Relaxed crystal structures

Ag2ICl (P3m1), relaxed in r2SCAN+rVV10:
{"group": "P3m1", "cell": {"a": 4.454, "c": 7.021}, "sites": [["Ag", "1a", 0, 0, 0], ["Ag", "1b", "1/3", "2/3", 0.4424], ["I", "1a", 0, 0, 0.5948], ["Cl", "1b", "1/3", "2/3", 0.0755]]}

In2ICl (R-3m), relaxed in r2SCAN+rVV10:
{"group": "R-3m", "cell": {"a": 5.056, "c": 18.149}, "sites": [["Cl", "3a", 0, 0, 0], ["I", "3b", 0, 0, 0.5], ["In", "6c", 0, 0, 0.2686]]}

In3I2Cl (Cmcm), relaxed in r2SCAN+rVV10:
{"group": "Cmcm", "cell": {"a": 13.51, "b": 12.627, "c": 4.686}, "sites": [["In", "4c", 0, 0.4013, 0.25], ["In", "8g", 0.3565, 0.3928, 0.25], ["Cl", "4c", 0, 0.1774, 0.25], ["I", "8g", 0.3219, 0.1417, 0.25]]}

In4I3Cl (Pm), relaxed in r2SCAN+rVV10:
{"group": "Pm", "cell": {"a": 9.484, "b": 4.621, "c": 6.699, "beta": 110.8}, "sites": [["Cl", "1a", 0.0875, 0, 0.35], ["I", "1a", 0.5846, 0, 0.3165], ["In", "1a", 0.2028, 0, 0.8059], ["In", "1a", 0.7057, 0, 0.8318], ["I", "1b", 0.4367, 0.5, 0.7348], ["I", "1b", 0.9359, 0.5, 0.7292], ["In", "1b", 0.3081, 0.5, 0.2234], ["In", "1b", 0.8512, 0.5, 0.2319]]}

In3I2Cl (Cmcm), relaxed in r2SCAN+rVV10:
{"group": "Cmcm", "cell": {"a": 4.603, "b": 12.582, "c": 14.005}, "sites": [["In", "4c", 0, 0.3905, 0.25], ["In", "8f", 0, 0.3955, 0.6037], ["Cl", "4c", 0, 0.1655, 0.25], ["I", "8f", 0, 0.1409, 0.5787]]}

In3I2Cl (C2/m), relaxed in r2SCAN+rVV10:
{"group": "C2/m", "cell": {"a": 12.572, "b": 4.674, "c": 13.743, "beta": 90.31}, "sites": [["In", "4i", 0.3858, 0, 0.066], ["In", "4i", 0.4016, 0, 0.4162], ["In", "4i", 0.3982, 0, 0.7731], ["Cl", "4i", 0.1604, 0, 0.0779], ["I", "4i", 0.1469, 0, 0.4078], ["I", "4i", 0.1432, 0, 0.7601]]}

In3ICl2 (C2/m), relaxed in r2SCAN+rVV10:
{"group": "C2/m", "cell": {"a": 12.424, "b": 4.428, "c": 13.557, "beta": 90.63}, "sites": [["In", "4i", 0.3979, 0, 0.1085], ["In", "4i", 0.3886, 0, 0.4203], ["In", "4i", 0.391, 0, 0.7289], ["I", "4i", 0.1407, 0, 0.0857], ["Cl", "4i", 0.1604, 0, 0.4226], ["Cl", "4i", 0.1636, 0, 0.7337]]}

In3ICl2 (Cmcm), relaxed in r2SCAN+rVV10:
{"group": "Cmcm", "cell": {"a": 12.81, "b": 12.499, "c": 4.596}, "sites": [["In", "4c", 0, 0.3889, 0.25], ["In", "8g", 0.3102, 0.3955, 0.25], ["I", "4c", 0, 0.1381, 0.25], ["Cl", "8g", 0.3409, 0.1701, 0.25]]}

In3ICl2 (P21/m), relaxed in r2SCAN+rVV10:
{"group": "P2_1/m", "cell": {"a": 12.838, "b": 4.592, "c": 6.569, "beta": 108.73}, "sites": [["In", "2e", 0.153, 0.25, 0.7975], ["In", "2e", 0.4614, 0.25, 0.7806], ["In", "2e", 0.7714, 0.25, 0.7902], ["I", "2e", 0.0503, 0.25, 0.2833], ["Cl", "2e", 0.398, 0.25, 0.3303], ["Cl", "2e", 0.7098, 0.25, 0.342]]}
